Relaxed point defects in Ga2Ge2S5 (Pna21)

Each is one defect in a periodic cell, named by the atoms that it adds and removes. Nearby atoms may have rearranged, and its site needn't be the most stable one. Unless it was free, the lattice is the bulk crystal's, which may come from another functional.

Ga in place of one S atom (Ga17Ge16S39, charge +3), relaxed in r2SCAN:
72
Lattice="0 6.238 10.7926 0 6.238 -10.7926 -12.2308 6.238 0" pbc="T T T"
S -11.666 10.582 -7.963
Ga -9.449 11.008 -7.944
Ge -5.837 9.063 -7.731
Ge -12.14 12.968 -7.634
S -2.27 6.412 -7.32
S -8.285 9.173 -7.315
S -8.839 12.221 -5.781
S -2.605 9.345 -5.623
Ga -2.225 5.183 -5.356
Ga -8.224 10.105 -5.203
Ge -12.216 15.385 -5.092
Ge -5.693 6.491 -4.874
Ge -11.916 9.047 -4.867
S -0.045 5.233 -4.61
S -6.051 10.209 -4.558
S -3.524 6.231 -3.758
Ga -8.99 13.299 -3.787
S -9.666 9.205 -3.686
Ga -8.851 7.059 -3.567
Ga -2.792 8.397 -3.564
S -6.817 13.359 -2.939
S -0.613 8.404 -2.841
S -0.702 2.072 -2.726
S -6.699 7.129 -2.745
Ge -0.326 6.02 -2.317
Ge -6.375 9.533 -2.171
S -10.126 12.31 -2.078
S -3.953 9.491 -1.939
Ga -9.075 15.956 -1.6
S -9.44 9.327 -0.317
S -3.326 12.454 -0.264
Ga -9.887 13.744 -0.265
S -3.316 6.166 -0.203
Ga -3.992 2.072 0.036
Ga -10.033 7.226 0.125
Ga -3.76 8.346 0.052
Ge -0.395 3.377 0.357
Ge -6.077 5.918 0.352
Ge -6.506 12.187 0.416
Ge -0.275 9.883 0.558
S -5.973 8.341 0.712
S -11.996 13.789 0.669
S -6.176 14.615 0.73
S -0.002 0.979 0.762
S -8.535 6.105 1.374
S -8.718 12.578 1.402
S -2.574 3.081 1.538
S -2.438 9.438 1.595
Ga -9.49 10.388 1.655
Ga -3.259 5.23 1.846
Ga -3.372 11.546 1.778
S -11.636 10.47 2.48
S -5.439 5.192 2.612
S -5.542 11.43 2.555
Ge -5.865 9.059 3.048
Ge -11.847 12.818 3.029
S -8.298 9.266 3.324
S -2.073 6.429 3.376
S -2.822 9.299 5.145
S -8.957 12.497 5.149
Ga -8.301 10.403 5.307
Ga -2.179 5.317 5.386
Ge -5.678 6.348 5.764
S -0.019 5.333 6.145
S -6.148 10.264 6.126
S -9.649 9.249 6.867
S -3.551 6.21 6.988
Ga -2.854 8.397 7.177
Ge -6.503 9.413 8.274
Ge -0.422 5.883 8.481
S -4.204 9.459 8.798
S -10.047 12.11 8.907

Ga in place of one S atom (Ga17Ge16S39, charge -1), loosely relaxed in r2SCAN:
72
Lattice="0 6.238 10.7926 0 6.238 -10.7926 -12.2308 6.238 0" pbc="T T T"
Ga -9.505 10.388 -9.008
Ge -5.838 9.177 -7.737
Ge -12.093 12.769 -7.661
S -8.246 9.276 -7.422
S -2.181 6.278 -7.197
S -8.917 12.549 -5.699
S -2.828 9.263 -5.637
Ga -8.308 10.438 -5.427
Ga -2.19 5.107 -5.224
Ge -5.602 6.494 -4.964
Ge -11.839 9.063 -4.95
Ge -11.861 15.277 -5.017
S -6.113 10.373 -4.709
S -0.036 5.151 -4.488
S -9.605 9.366 -3.872
Ga -8.821 7.224 -3.782
S -3.519 6.216 -3.698
Ga -8.902 13.454 -3.663
Ga -2.741 8.391 -3.583
S -6.671 7.283 -2.918
S -0.522 2.031 -2.81
S -0.584 8.395 -2.828
S -6.726 13.478 -2.845
Ge -6.395 9.637 -2.38
Ge -0.293 5.981 -2.138
S -3.914 3.148 -1.967
S -3.98 9.519 -1.973
S -10.079 12.393 -1.977
S -3.301 6.231 -0.267
S -9.552 9.307 -0.312
S -9.392 15.667 -0.242
Ga -10.353 7.15 -0.14
Ga -3.955 8.323 -0.004
S -2.608 12.651 -0.002
Ga -10.023 13.556 0.01
Ga -3.829 2.111 0.083
Ge -0.529 3.561 0.399
Ge -6.681 5.99 0.413
Ge -6.565 12.133 0.386
Ge -0.357 9.659 0.524
S -6.16 8.389 0.678
S -12.196 13.481 0.744
S -6.026 14.5 0.709
Ga -0.403 1.063 0.805
S -8.809 6.299 1.499
S -8.678 12.418 1.52
S -2.603 9.321 1.592
S -2.665 3.256 1.666
Ga -9.536 10.247 1.687
Ga -3.44 5.372 1.781
Ga -3.26 11.479 1.88
S -5.62 5.318 2.544
S -11.67 10.384 2.544
S -5.486 11.461 2.468
S -11.643 16.601 2.652
Ge -5.865 9.082 2.994
Ge -11.966 12.735 3.108
S -2.173 6.357 3.445
S -8.253 9.26 3.356
S -8.844 12.54 4.982
S -2.822 9.25 5.213
Ga -2.197 5.143 5.413
Ga -8.298 10.421 5.36
Ge -5.684 6.529 5.838
S -0.003 5.215 6.051
S -6.12 10.35 6.137
S -9.643 9.368 6.906
S -3.514 6.162 7.016
Ga -2.689 8.284 7.212
Ge -0.064 5.904 8.461
Ge -6.346 9.594 8.481
S -9.913 12.301 8.618

Ga in place of one S atom (Ga17Ge16S39, charge -3), loosely relaxed in r2SCAN:
72
Lattice="0 6.238 10.7926 0 6.238 -10.7926 -12.2308 6.238 0" pbc="T T T"
Ga -9.407 10.433 -9.021
Ge -12.138 12.81 -7.971
Ge -5.83 9.115 -7.656
S -2.262 6.285 -7.355
S -8.245 9.302 -7.371
S -2.956 9.29 -5.73
S -8.992 12.561 -5.625
Ga -2.202 5.089 -5.38
Ga -8.391 10.448 -5.365
Ge -5.681 6.509 -4.966
Ge -11.942 9.1 -5.018
Ge -11.902 15.247 -5.029
S -0.12 5.106 -4.602
S -6.199 10.381 -4.645
S -9.716 9.356 -3.866
S -3.56 6.22 -3.832
Ga -8.971 7.192 -3.683
Ga -2.718 8.374 -3.7
Ga -8.987 13.432 -3.562
S -6.763 7.239 -2.899
S -0.635 8.519 -2.929
S -0.662 2.204 -2.829
S -6.757 13.511 -2.833
Ge -6.409 9.571 -2.308
S -3.988 9.414 -2.043
S -10.048 12.343 -1.892
Ge -0.551 5.899 -1.201
S -3.117 6.178 -0.268
S -9.106 9.451 -0.281
S -3.382 12.416 -0.29
S -9.341 15.718 -0.252
Ga -3.929 2.075 -0.007
Ga -3.799 8.309 -0.042
Ga -9.946 13.588 -0.016
Ga -10.028 7.398 0.093
Ge -0.379 3.441 0.321
Ga -0.184 0.878 0.414
Ge -0.262 9.803 0.355
Ge -6.589 12.221 0.443
Ge -6.471 5.891 0.46
S -5.965 8.27 0.718
S -12.132 13.539 0.672
S -6.082 14.614 0.784
S -2.534 3.144 1.479
S -2.491 9.393 1.486
S -8.493 6.273 1.597
S -8.693 12.545 1.639
Ga -9.441 10.358 1.693
Ga -3.264 5.257 1.795
Ga -3.367 11.496 1.758
S -11.591 10.216 2.496
S -5.552 11.392 2.514
S -11.581 16.639 2.517
S -5.422 5.224 2.582
Ge -5.864 9.059 3.075
S -2.116 6.35 3.413
S -8.267 9.259 3.38
Ge -11.843 12.422 3.581
S -2.995 9.258 5.12
S -8.971 12.512 5.054
Ga -2.259 5.138 5.366
Ga -8.363 10.396 5.389
S -0.034 5.24 5.818
Ge -5.74 6.517 5.858
S -6.18 10.362 6.123
S -9.7 9.368 6.938
S -3.56 6.185 6.977
Ga -2.774 8.34 7.135
Ge -6.433 9.628 8.457
S -4.026 9.434 8.774
S -10.062 12.456 8.801
Ge -0.319 6.159 8.877

Ga in place of one S atom (Ga17Ge16S39, charge +2, atomic moments summing to 0.7 μB), relaxed in r2SCAN:
72
Lattice="0 6.238 10.7926 0 6.238 -10.7926 -12.2308 6.238 0" pbc="T T T"
S -11.688 10.584 -7.927
Ga -9.47 11.057 -7.88
Ge -5.856 9.068 -7.762
Ge -12.177 12.968 -7.615
S -2.303 6.396 -7.323
S -8.296 9.189 -7.32
S -8.801 12.273 -5.838
S -2.666 9.303 -5.637
Ga -2.232 5.178 -5.348
Ga -8.188 10.155 -5.233
Ge -12.043 15.365 -5.012
Ge -5.699 6.499 -4.907
Ge -11.873 9.087 -4.899
S -0.04 5.263 -4.624
S -6.026 10.226 -4.584
S -3.531 6.219 -3.755
Ga -8.984 13.388 -3.78
S -9.637 9.285 -3.717
Ga -8.893 7.115 -3.62
Ga -2.769 8.379 -3.584
S -6.796 13.378 -2.988
S -0.65 2.111 -2.765
S -6.735 7.139 -2.779
S -0.603 8.404 -2.807
Ge -0.271 6.019 -2.309
Ge -6.375 9.534 -2.211
S -10.091 12.339 -2.076
S -3.957 9.459 -1.95
Ga -8.893 16.163 -1.059
S -9.387 9.309 -0.272
S -3.333 12.432 -0.262
S -3.32 6.16 -0.193
Ga -9.905 13.781 -0.192
Ga -3.988 2.054 0.003
Ga -10.082 7.233 0.049
Ga -3.796 8.338 0.051
Ge -6.042 5.905 0.285
Ge -0.43 3.376 0.4
Ge -6.573 12.171 0.412
Ge -0.279 9.801 0.586
S -6.01 8.31 0.709
S -12.072 13.695 0.709
S -6.191 14.608 0.699
S -0.023 0.982 0.777
S -8.667 5.706 1.035
S -8.739 12.526 1.459
S -2.607 3.065 1.559
S -2.473 9.416 1.603
Ga -9.495 10.359 1.698
Ga -3.398 11.525 1.773
Ga -3.287 5.219 1.858
S -11.65 10.44 2.511
S -5.571 11.423 2.539
S -5.486 5.197 2.567
Ge -11.89 12.804 3.045
Ge -5.871 9.058 3.059
S -8.297 9.228 3.346
S -2.11 6.392 3.406
S -2.793 9.289 5.129
S -8.931 12.509 5.108
Ga -8.316 10.393 5.338
Ga -2.176 5.236 5.399
Ge -5.627 6.379 5.775
S -0.009 5.307 6.121
S -6.128 10.304 6.081
S -9.645 9.308 6.897
S -3.513 6.204 6.999
Ga -2.796 8.388 7.166
Ge -6.43 9.475 8.299
Ge -0.398 5.95 8.445
S -4.078 9.442 8.783
S -10.186 12.285 8.806

Ga in place of one S atom (Ga17Ge16S39, charge -2, atomic moments summing to 0.6 μB), loosely relaxed in r2SCAN:
72
Lattice="0 6.238 10.7926 0 6.238 -10.7926 -12.2308 6.238 0" pbc="T T T"
Ga -9.445 10.398 -9.035
Ge -12.157 12.708 -7.908
Ge -5.84 9.129 -7.68
S -8.246 9.306 -7.39
S -2.238 6.26 -7.328
S -2.931 9.279 -5.697
S -8.957 12.59 -5.646
Ga -8.364 10.476 -5.396
Ga -2.175 5.084 -5.329
Ge -5.628 6.502 -4.993
Ge -11.914 9.111 -5.024
Ge -11.91 15.268 -4.966
S -6.175 10.406 -4.667
S -0.081 5.11 -4.59
S -9.683 9.37 -3.898
S -3.536 6.218 -3.802
Ga -8.905 7.227 -3.779
Ga -2.722 8.386 -3.658
Ga -8.983 13.436 -3.571
S -6.734 7.259 -2.945
S -0.61 2.191 -2.817
S -0.646 8.562 -2.849
S -6.76 13.507 -2.82
Ge -6.417 9.593 -2.345
S -3.998 3.201 -1.993
S -4.009 9.441 -2.023
S -10.082 12.343 -1.922
Ge -0.586 5.914 -1.201
S -3.158 6.192 -0.261
S -9.212 9.429 -0.319
S -9.375 15.699 -0.268
S -3.205 12.465 -0.243
Ga -3.928 2.077 0.013
Ga -10.033 7.337 -0.049
Ga -3.858 8.317 -0.034
Ga -9.953 13.564 -0.042
Ge -0.466 3.477 0.359
Ge -6.526 5.913 0.436
Ge -0.309 9.713 0.38
Ge -6.578 12.203 0.427
Ga -0.172 0.93 0.51
S -6.028 8.293 0.706
S -12.136 13.49 0.701
S -6.088 14.595 0.762
S -2.587 3.175 1.533
S -8.597 6.271 1.546
S -2.538 9.364 1.513
S -8.687 12.511 1.594
Ga -9.457 10.329 1.68
Ga -3.317 5.294 1.807
Ga -3.356 11.487 1.769
S -11.611 10.223 2.493
S -5.54 11.4 2.499
S -11.614 16.561 2.538
S -5.485 5.252 2.563
Ge -5.865 9.055 3.059
S -2.143 6.342 3.449
S -8.261 9.255 3.361
Ge -11.88 12.434 3.574
S -8.956 12.504 4.995
S -2.947 9.251 5.161
Ga -2.269 5.136 5.406
Ga -8.351 10.395 5.375
S -0.043 5.268 5.896
Ge -5.73 6.549 5.87
S -6.168 10.361 6.113
S -9.686 9.379 6.941
S -3.552 6.186 7.016
Ga -2.759 8.332 7.175
Ge -6.414 9.627 8.45
S -9.959 12.408 8.706
Ge -0.154 6.205 8.804

Ga in place of one Ge atom (Ga17Ge15S40, charge +1), loosely relaxed in r2SCAN:
72
Lattice="0 6.238 10.7926 0 6.238 -10.7926 -12.2308 6.238 0" pbc="T T T"
Ga -9.455 10.322 -9.065
Ge -5.831 9.074 -7.789
Ge -11.953 12.721 -7.724
S -2.135 6.294 -7.41
S -8.227 9.225 -7.441
S -8.879 12.483 -5.737
S -1.983 9.216 -5.523
Ga -2.194 5.149 -5.408
Ga -8.273 10.366 -5.439
Ge -5.794 6.49 -4.994
Ge -11.824 9.1 -4.921
S -0.006 5.264 -4.662
S -6.077 10.316 -4.706
Ga -12.091 15.746 -4.3
S -3.55 6.202 -3.872
S -9.61 9.383 -3.838
Ga -8.946 13.368 -3.697
Ga -8.89 7.213 -3.625
Ga -2.745 8.29 -3.535
S -6.789 13.489 -2.878
S -0.642 2.253 -2.76
S -6.722 7.238 -2.841
S -0.658 8.245 -2.547
Ge -6.402 9.614 -2.359
Ge -0.214 5.807 -2.284
S -3.982 9.447 -2.017
S -10.065 12.331 -1.989
S -3.289 6.155 -0.297
S -9.423 9.441 -0.291
S -3.291 12.392 -0.296
S -9.439 15.658 -0.32
Ga -3.921 2.025 -0.008
Ga -9.995 7.327 0.029
Ga -3.918 8.267 -0.007
Ga -10.023 13.542 -0.003
Ge -6.529 5.954 0.42
Ge -6.541 12.174 0.433
Ge -0.412 3.393 0.493
Ge -0.408 9.62 0.476
S -12.191 7.235 0.732
S -6.107 8.353 0.693
S -12.206 13.452 0.732
S -6.113 14.579 0.694
S -2.616 3.071 1.588
S -8.696 6.246 1.584
S -2.605 9.307 1.576
S -8.711 12.499 1.573
Ga -3.36 5.234 1.734
Ga -9.483 10.344 1.744
Ga -3.352 11.474 1.735
S -5.518 5.223 2.541
S -11.621 10.351 2.624
S -5.513 11.47 2.552
S -11.602 16.593 2.594
Ge -5.845 9.095 3.031
Ge -11.945 12.742 3.047
S -2.137 6.309 3.386
S -8.261 9.255 3.357
S -2.818 9.275 5.116
S -8.941 12.563 5.112
Ga -8.366 10.435 5.321
Ga -2.13 5.282 5.425
Ge -5.763 6.495 5.792
S -6.208 10.338 6.122
S -12.206 11.775 6.219
S -9.809 9.264 6.747
S -3.536 6.197 6.959
Ga -2.798 8.384 7.158
Ge -6.439 9.608 8.476
Ge -0.293 6.171 8.625
S -4.027 9.429 8.79
S -10.095 12.409 8.827

Ga in place of one Ge atom (Ga17Ge15S40, charge -1), relaxed in r2SCAN:
72
Lattice="0 6.238 10.7926 0 6.238 -10.7926 -12.2308 6.238 0" pbc="T T T"
Ga -9.488 10.349 -9.022
Ge -5.863 9.107 -7.705
Ge -11.954 12.743 -7.635
S -2.151 6.332 -7.364
S -8.272 9.287 -7.376
S -8.936 12.559 -5.653
S -2.9 9.307 -5.624
Ga -2.199 5.151 -5.375
Ga -8.335 10.447 -5.373
Ga -11.789 15.118 -5.189
Ge -5.679 6.505 -4.94
Ge -11.85 9.069 -4.935
S -0.018 5.228 -4.674
S -6.148 10.355 -4.656
S -3.518 6.193 -3.802
S -9.645 9.378 -3.812
Ga -8.878 7.221 -3.637
Ga -2.728 8.351 -3.613
Ga -8.863 13.506 -3.624
S -0.605 2.137 -2.8
S -6.713 7.239 -2.822
S -0.614 8.297 -2.795
S -6.688 13.465 -2.813
Ge -0.287 5.994 -2.301
Ge -6.382 9.609 -2.319
S -3.977 3.2 -1.986
S -3.982 9.43 -1.984
S -10.078 12.41 -1.993
S -3.306 6.162 -0.272
S -9.418 9.437 -0.269
S -3.293 12.403 -0.266
S -9.418 15.675 -0.263
Ga -3.915 2.042 0.011
Ga -10.051 7.322 0.004
Ga -3.92 8.278 0.011
Ga -10.028 13.555 0.003
Ge -0.399 3.392 0.444
Ge -0.397 9.605 0.417
Ge -6.512 12.201 0.448
Ge -6.539 5.954 0.45
S -6.106 8.345 0.738
S -12.203 13.466 0.747
S -6.099 14.59 0.743
S -12.204 7.265 0.789
S -2.596 3.089 1.581
S -8.72 6.269 1.573
S -2.591 9.322 1.575
S -8.697 12.51 1.576
Ga -3.348 5.248 1.762
Ga -9.465 10.357 1.766
Ga -3.326 11.487 1.767
S -5.515 5.23 2.571
S -11.625 10.399 2.561
S -5.497 11.469 2.571
S -11.64 16.587 2.565
Ge -5.856 9.101 3.074
Ge -11.977 12.75 3.12
S -2.162 6.312 3.41
S -8.256 9.281 3.407
S -2.806 9.27 5.131
S -8.892 12.545 5.123
Ga -2.174 5.152 5.425
Ga -8.302 10.419 5.434
Ge -5.681 6.503 5.864
S -0.009 5.303 6.063
S -6.091 10.35 6.106
S -3.515 6.209 6.996
S -9.572 9.403 6.999
Ga -2.757 8.367 7.175
Ge -0.282 5.951 8.348
Ge -6.399 9.61 8.433
S -10.106 12.405 8.791

Ge in place of one S atom (Ga16Ge17S39, charge -2), loosely relaxed in r2SCAN:
72
Lattice="0 6.238 10.7926 0 6.238 -10.7926 -12.2308 6.238 0" pbc="T T T"
Ga -9.449 10.41 -9.013
Ge -12.08 12.776 -7.894
Ge -5.843 9.124 -7.702
S -2.218 6.279 -7.358
S -8.249 9.294 -7.378
S -2.875 9.257 -5.677
S -8.952 12.551 -5.669
Ga -2.206 5.129 -5.364
Ga -8.332 10.444 -5.376
Ge -11.846 15.305 -5.109
Ge -5.687 6.519 -4.942
Ge -11.857 9.068 -4.916
S -6.144 10.364 -4.651
S -0.046 5.2 -4.617
S -3.528 6.195 -3.791
S -9.641 9.376 -3.822
Ga -8.912 7.199 -3.635
Ga -2.74 8.352 -3.644
Ga -8.905 13.487 -3.648
S -0.586 8.396 -2.896
S -0.623 2.19 -2.784
S -6.715 7.247 -2.846
S -6.73 13.508 -2.844
Ge -6.364 9.597 -2.294
Ge -0.28 6.036 -2.24
S -3.944 9.419 -1.991
S -10.077 12.428 -1.976
S -3.235 6.159 -0.288
S -9.144 9.465 -0.283
S -3.358 12.392 -0.263
S -9.384 15.708 -0.252
Ga -3.945 2.04 0.026
Ga -3.855 8.261 0.01
Ga -10.052 13.603 0.024
Ga -10.003 7.403 0.055
Ge -0.486 3.43 0.358
Ge -0.115 0.945 0.501
Ge -6.532 5.923 0.457
Ge -0.321 9.66 0.479
Ge -6.614 12.207 0.453
S -6.041 8.313 0.72
S -12.192 13.52 0.738
S -6.123 14.595 0.753
S -2.616 3.1 1.568
S -8.589 6.279 1.607
S -2.562 9.341 1.571
S -8.741 12.543 1.612
Ga -3.338 5.248 1.743
Ga -9.462 10.354 1.705
Ga -3.381 11.466 1.775
S -11.609 10.235 2.519
S -5.566 11.441 2.54
S -5.487 5.242 2.578
S -11.599 16.618 2.607
Ge -5.863 9.082 3.049
Ge -11.929 12.521 3.309
S -2.146 6.298 3.397
S -8.256 9.287 3.387
S -8.888 12.566 5.094
S -2.858 9.261 5.153
Ga -2.185 5.12 5.385
Ga -8.318 10.439 5.385
Ge -5.675 6.502 5.848
S -12.22 11.436 5.897
S -6.136 10.368 6.129
S -9.667 9.396 6.915
S -3.506 6.175 6.978
Ga -2.744 8.336 7.177
Ge -6.397 9.63 8.467
S -3.997 9.413 8.805
S -10.026 12.421 8.832
Ge -0.28 6.127 8.977

Ge in place of one S atom (Ga16Ge17S39, charge -1, atomic moments summing to 0.6 μB), relaxed in r2SCAN:
72
Lattice="0 6.238 10.7926 0 6.238 -10.7926 -12.2308 6.238 0" pbc="T T T"
Ga -9.47 10.377 -9.011
Ge -12.122 12.709 -7.886
Ge -5.846 9.126 -7.713
S -8.25 9.29 -7.381
S -2.225 6.28 -7.33
S -8.926 12.575 -5.674
S -2.818 9.268 -5.646
Ga -8.303 10.467 -5.392
Ga -2.194 5.133 -5.332
Ge -5.644 6.506 -4.957
Ge -11.818 9.087 -4.967
Ge -11.821 15.342 -4.991
S -6.115 10.378 -4.667
S -0.011 5.221 -4.642
S -3.507 6.195 -3.762
S -9.615 9.395 -3.843
Ga -8.847 7.239 -3.708
Ga -2.729 8.358 -3.612
Ga -8.881 13.485 -3.639
S -6.683 7.27 -2.874
S -0.56 2.168 -2.818
S -0.574 8.362 -2.827
S -6.71 13.5 -2.827
Ge -0.263 5.986 -2.282
Ge -6.352 9.622 -2.323
S -3.961 3.182 -1.97
S -3.938 9.441 -1.973
S -10.071 12.41 -1.982
S -3.25 6.171 -0.255
S -9.273 9.421 -0.295
S -9.435 15.692 -0.255
S -3.274 12.417 -0.216
Ga -3.95 2.044 0.044
Ga -10.052 7.325 -0.005
Ga -3.895 8.27 0.02
Ga -10.052 13.573 0.016
Ge -0.565 3.445 0.351
Ge -6.555 5.932 0.45
Ge -6.602 12.196 0.446
Ge -0.178 0.928 0.537
Ge -0.383 9.651 0.524
S -6.089 8.329 0.709
S -12.221 13.468 0.735
S -6.133 14.587 0.746
S -2.65 3.116 1.605
S -8.657 6.264 1.577
S -2.606 9.327 1.612
S -8.743 12.509 1.588
Ga -9.497 10.327 1.707
Ga -3.372 5.27 1.78
Ga -3.402 11.465 1.805
S -11.66 10.307 2.495
S -5.583 11.444 2.548
S -5.531 5.258 2.582
S -11.629 16.572 2.641
Ge -5.897 9.071 3.04
Ge -11.951 12.649 3.088
S -2.136 6.304 3.427
S -8.29 9.272 3.388
S -8.869 12.561 5.054
S -2.81 9.258 5.17
Ga -2.168 5.14 5.431
Ga -8.305 10.439 5.385
Ge -5.672 6.526 5.857
S -0.011 5.22 6.147
S -6.118 10.356 6.125
S -3.503 6.185 7.007
S -9.624 9.405 6.96
Ga -2.733 8.334 7.196
Ge -6.371 9.629 8.465
Ge -0.128 6.119 8.684
S -9.964 12.398 8.744

Ge in place of one Ga atom (Ga15Ge17S40, charge -1), relaxed in r2SCAN:
72
Lattice="0 6.238 10.7926 0 6.238 -10.7926 -12.2308 6.238 0" pbc="T T T"
Ga -9.429 10.31 -8.865
Ge -11.821 12.741 -7.815
Ge -5.8 9.044 -7.697
S -2.077 6.328 -7.455
S -8.223 9.164 -7.272
S -2.903 9.265 -5.687
S -8.937 12.566 -5.565
Ga -2.185 5.2 -5.443
Ga -8.319 10.438 -5.358
Ge -5.741 6.49 -4.992
Ge -11.843 9.125 -4.952
Ge -11.852 15.294 -4.973
S -0.029 5.271 -4.638
S -6.148 10.379 -4.61
S -3.539 6.204 -3.862
Ga -8.952 7.192 -3.76
S -9.657 9.38 -3.814
Ga -2.83 8.375 -3.643
Ga -8.895 13.489 -3.555
S -0.64 2.127 -2.859
S -6.789 7.221 -2.893
S -0.663 8.395 -2.832
S -6.722 13.517 -2.776
Ge -0.312 6.034 -2.294
Ge -6.455 9.57 -2.315
S -3.974 3.195 -2.009
S -4.055 9.404 -1.979
S -10.131 12.472 -1.927
S -3.318 6.152 -0.312
S -3.283 12.382 -0.3
S -9.609 9.645 -0.246
S -9.396 15.772 -0.175
Ge -9.496 7.253 -0.095
Ga -3.863 2.032 0.002
Ga -3.994 8.227 0.023
Ga -10.018 13.643 0.058
Ge -0.083 3.316 0.329
Ge -6.507 12.215 0.445
Ge -0.41 9.654 0.491
S -11.874 7.159 0.632
Ge -6.829 5.942 0.664
S -12.211 13.512 0.742
S -6.059 14.584 0.733
S -6.168 8.333 0.799
S -2.501 3.041 1.503
S -2.635 9.311 1.561
S -8.673 12.594 1.605
Ga -3.331 5.148 1.678
Ga -3.334 11.489 1.744
Ga -9.454 10.451 1.82
S -8.641 6.169 2.19
S -5.445 5.143 2.598
S -11.619 10.391 2.575
S -5.494 11.488 2.573
S -11.639 16.566 2.637
Ge -5.843 9.121 3.089
Ge -12.028 12.737 3.091
S -2.2 6.307 3.338
S -8.257 9.286 3.402
S -8.915 12.513 5.003
S -2.808 9.315 5.083
Ga -2.27 5.143 5.324
Ga -8.347 10.413 5.413
Ge -5.752 6.524 5.866
S -0.084 5.209 5.999
S -6.161 10.339 6.136
S -3.537 6.222 6.931
S -9.682 9.393 6.984
Ga -2.788 8.389 7.113
Ge -0.311 5.972 8.343
Ge -6.375 9.65 8.496
S -10.226 12.351 8.545

Ge in place of one Ga atom (Ga31Ge33S80, charge +1), relaxed in r2SCAN:
144
Lattice="-12.2308 0 10.7926 12.2308 0 10.7926 0 12.4761 10.7926" pbc="T T T"
Ge 0.278 0.177 3.166
S -2.137 0.062 3.424
S 3.285 0.073 5.126
S -2.818 3.034 5.12
Ge -5.693 0.272 5.859
Ge 0.416 2.842 5.855
S -0.021 5.229 6.134
S 2.588 3.155 6.999
Ga 3.344 0.995 7.161
Ga -2.758 2.124 7.153
S -6.7 1.035 7.983
S 5.508 1.012 7.964
S -0.597 2.102 7.963
S -0.603 8.333 7.964
Ge 5.839 3.383 8.475
Ge -0.262 5.963 8.474
S -3.953 3.215 8.797
S 2.146 6.152 8.807
S 2.8 3.193 10.528
S -3.314 6.157 10.529
Ge -10.06 1.058 10.833
Ga 2.191 1.079 10.813
Ga 8.312 2.029 10.805
Ga -3.918 2.091 10.815
Ga 2.193 7.312 10.807
Ga -3.926 8.273 10.812
Ge -6.512 5.956 11.241
Ge 5.689 5.957 11.247
Ge -0.446 9.609 11.249
Ge -0.411 3.401 11.251
S -0.003 0.998 11.53
S -6.101 2.142 11.539
S 6.135 2.107 11.54
S 0.005 7.231 11.53
S -8.754 0.044 12.351
S 3.51 0.033 12.391
S -2.595 3.089 12.395
S 9.638 3.085 12.382
S 3.51 6.271 12.384
S -2.61 9.309 12.396
Ga 2.735 10.326 12.55
Ga -9.485 4.11 12.6
Ga 2.756 4.11 12.563
Ga -3.352 5.253 12.568
Ga 8.867 5.254 12.567
S 0.593 4.131 13.369
S -5.519 5.227 13.369
S 6.706 5.211 13.361
S 0.585 10.324 13.376
Ge 0.257 0.267 13.863
Ge 6.366 2.844 13.88
Ge -5.852 2.868 13.885
Ge 0.257 6.501 13.871
Ge -5.856 9.088 13.88
Ge 6.36 9.097 13.864
S -2.152 0.089 14.215
S -8.277 3.031 14.216
S 3.957 3.037 14.212
S -2.152 6.321 14.211
S 3.954 9.296 14.196
S -2.814 3.034 15.918
S -8.935 6.321 15.921
S 3.295 6.321 15.922
S -2.817 9.264 15.93
S 3.273 0.08 15.96
Ga -8.33 4.208 16.221
Ga 3.911 4.21 16.206
Ga 10.022 5.148 16.211
Ga -2.21 5.151 16.208
Ga 3.905 10.438 16.212
Ga -2.213 11.375 16.224
Ge 0.41 2.839 16.645
Ge -5.697 6.515 16.647
Ge 6.533 6.523 16.645
Ge -5.707 0.27 16.653
Ge 0.421 9.055 16.654
S -6.143 4.124 16.932
S 6.1 4.124 16.928
S -0.024 5.224 16.936
S -6.132 10.361 16.936
S 6.09 10.354 16.93
S -0.018 11.46 16.922
S 2.596 3.167 17.796
S -3.52 6.192 17.79
S 8.711 6.207 17.781
S -9.638 9.397 17.795
S 2.599 9.381 17.79
S -3.52 12.44 17.793
Ga 3.386 1.032 17.965
Ga -2.782 2.128 17.953
Ga -8.884 7.232 17.96
Ga 3.353 7.219 17.963
Ga -2.764 8.349 17.964
Ga 9.462 8.368 17.957
S -0.615 2.099 18.768
S -6.717 7.259 18.757
S 5.518 7.251 18.758
S -0.598 8.328 18.766
Ge 5.875 3.416 19.258
Ge -0.262 5.963 19.27
Ge -6.375 9.618 19.268
Ge 5.853 9.62 19.268
Ge -0.258 12.214 19.261
S -3.977 3.195 19.602
S 2.151 6.141 19.615
S -3.967 9.427 19.605
S 8.263 9.439 19.605
S 2.143 12.394 19.599
S 2.805 3.135 21.328
S -3.299 6.155 21.322
S -9.43 9.432 21.309
S 2.809 9.433 21.325
S -3.448 12.396 21.337
S 8.98 12.404 21.331
Ga 2.188 7.324 21.603
Ga -3.915 8.27 21.609
Ge -0.463 3.439 22.037
Ge -0.419 9.643 22.045
Ge -6.36 12.219 21.971
Ge 5.692 12.194 22.051
S 0.033 0.997 22.33
S 0.006 7.248 22.333
S -6.1 8.349 22.33
S 6.122 8.345 22.336
S 3.512 6.242 23.156
S -2.604 9.33 23.184
Ga 2.758 10.348 23.36
Ga -3.359 11.48 23.391
Ga 8.881 11.472 23.359
S 0.576 4.132 24.138
S 0.593 10.375 24.161
S -5.533 11.471 24.155
S 6.72 11.46 24.161
Ge 0.243 6.518 24.667
S -2.159 6.318 25.004
S 3.964 9.284 25.01
S -2.813 9.283 26.713
Ga 3.911 10.44 27.014
Ga -2.213 11.396 27.008
Ge 0.413 9.084 27.447
S -0.027 11.481 27.749
S -3.524 12.44 28.587
Ge -0.337 12.217 30.062
S 2.141 12.42 30.435
